Relaxed structures: P-3m1 PtTe2(0001) on Pnnm Bi2O2S(021)

4 cells of PtTe2(0001) on 1 of Bi2O2S(021), with [11-20] along [100]; the film is strained by +1.2% and −4.2% in the plane and +2.9% along its normal. The learned potential PET-MAD placed the film on the substrate, for up to three pairs of terminations. DFT then relaxed up to 6 Å on each side of the interface, with the rest of the substrate held and the rest of the film rigid, and the same atoms of each slab alone.

The interface (28 Bi, 28 O, 12 Pt, 14 S and 24 Te atoms), relaxed in r2SCAN+rVV10:
106
Lattice="3.8705 0 0 0 14.1764 0 0 0 51.84" pbc="T T F"
Bi 0.029 5.684 6.677
O 2.134 4.414 7.086
S 2.166 7.659 7.315
O 1.696 11.389 7.39
Bi 3.377 10.323 8.096
Bi 1.692 13.442 8.288
O 0.183 5.292 8.787
O 3.646 12.47 8.907
S 0.045 1.785 8.99
Bi 2.152 3.995 9.187
Bi 0.267 7.282 9.883
S 2.084 9.873 10.461
O 1.724 13.399 10.482
O 2.166 6.297 10.557
Bi 3.584 12.418 11.251
Bi 1.506 1.493 11.457
O 3.647 0.263 12.142
S 0 3.799 12.148
O 0.223 7.334 12.153
Bi 2.25 6.272 12.836
Bi 0.315 9.451 13.072
O 1.712 1.284 13.766
O 2.159 8.389 13.755
S 1.935 11.925 13.76
Bi 3.556 0.222 14.449
Bi 1.621 3.4 14.684
O 3.647 2.339 15.368
S 0 5.874 15.373
O 0.223 9.41 15.379
Bi 2.25 8.348 16.062
Bi 0.315 11.526 16.297
O 1.712 3.359 16.991
O 2.159 10.465 16.98
S 1.935 14 16.986
Bi 3.556 2.298 17.675
Bi 1.621 5.476 17.91
O 3.647 4.414 18.593
S 0 7.95 18.599
O 0.223 11.485 18.604
Bi 2.25 10.424 19.287
Bi 0.315 13.602 19.523
S 1.935 1.899 20.211
O 1.712 5.435 20.217
O 2.159 12.54 20.206
Bi 3.556 4.373 20.9
Bi 1.621 7.552 21.136
O 3.647 6.49 21.819
S 0 10.025 21.824
O 0.223 13.561 21.83
Bi 2.25 12.499 22.513
Bi 0.315 1.501 22.748
O 2.163 0.426 23.391
S 1.901 4.037 23.367
O 1.728 7.497 23.423
Bi 3.486 6.3 24.104
Bi 1.657 9.518 24.339
O 0.223 1.462 25.006
O 3.674 8.534 25.096
S 0.169 12.058 25.171
Bi 2.188 0.439 25.672
Bi 0.249 3.724 26.271
S 1.883 6.063 26.568
O 2.114 2.504 26.666
O 1.735 9.452 26.688
Bi 3.656 8.402 27.291
Bi 1.487 11.517 27.557
S 0.203 0.13 28.174
O 3.654 10.486 28.26
O 0.188 3.36 28.389
Bi 2.044 2.136 28.806
Te 0.071 8.296 31.293
Te 2 11.872 31.33
Te 2.004 4.72 31.399
Te 0.082 1.223 31.539
Pt 2.005 7.09 32.736
Pt 0.067 10.628 32.716
Pt 0.07 3.55 32.875
Pt 2.01 14.143 32.873
Te 2.001 9.416 34.093
Te 0.069 5.922 34.155
Te 0.073 12.889 34.194
Te 2.006 2.333 34.256
Te 0.069 0.949 36.867
Te 2.004 4.493 36.867
Te 0.069 8.037 36.867
Te 2.004 11.581 36.867
Pt 0.067 3.281 38.265
Pt 2.002 6.825 38.265
Pt 0.067 10.369 38.265
Pt 2.002 13.913 38.265
Te 2.004 2.067 39.666
Te 0.069 5.611 39.666
Te 2.004 9.155 39.666
Te 0.069 12.699 39.666
Te 0.068 0.748 42.373
Te 2.003 4.292 42.373
Te 0.068 7.836 42.373
Te 2.003 11.38 42.373
Pt 0.069 3.068 43.766
Pt 2.004 6.612 43.766
Pt 0.069 10.156 43.766
Pt 2.004 13.7 43.766
Te 2.005 1.84 45.185
Te 0.07 5.384 45.185
Te 2.005 8.928 45.185
Te 0.07 12.472 45.185

The strained slab of P-3m1 PtTe2(0001) alone (12 Pt and 24 Te atoms), relaxed in r2SCAN+rVV10:
36
Lattice="3.8705 0 0 0 14.1764 0 0 0 26.88" pbc="T T F"
Te 0.05 1.223 6.548
Te 1.986 4.767 6.547
Te 0.051 8.311 6.547
Te 1.986 11.855 6.546
Pt 1.986 0.004 7.959
Pt 0.05 3.549 7.96
Pt 1.986 7.093 7.96
Pt 0.05 10.637 7.959
Te 1.986 2.336 9.332
Te 0.051 5.88 9.332
Te 1.986 9.424 9.331
Te 0.05 12.968 9.332
Te 0.049 0.998 12.045
Te 1.985 4.542 12.045
Te 0.049 8.086 12.045
Te 1.985 11.63 12.045
Pt 0.048 3.33 13.444
Pt 1.983 6.874 13.444
Pt 0.048 10.418 13.444
Pt 1.983 13.962 13.444
Te 1.985 2.116 14.845
Te 0.05 5.66 14.845
Te 1.985 9.204 14.845
Te 0.05 12.748 14.845
Te 0.049 0.797 17.551
Te 1.984 4.341 17.551
Te 0.049 7.885 17.551
Te 1.984 11.429 17.551
Pt 0.05 3.117 18.944
Pt 1.985 6.661 18.944
Pt 0.05 10.205 18.944
Pt 1.985 13.749 18.944
Te 1.986 1.889 20.363
Te 0.051 5.433 20.363
Te 1.986 8.977 20.363
Te 0.051 12.521 20.363
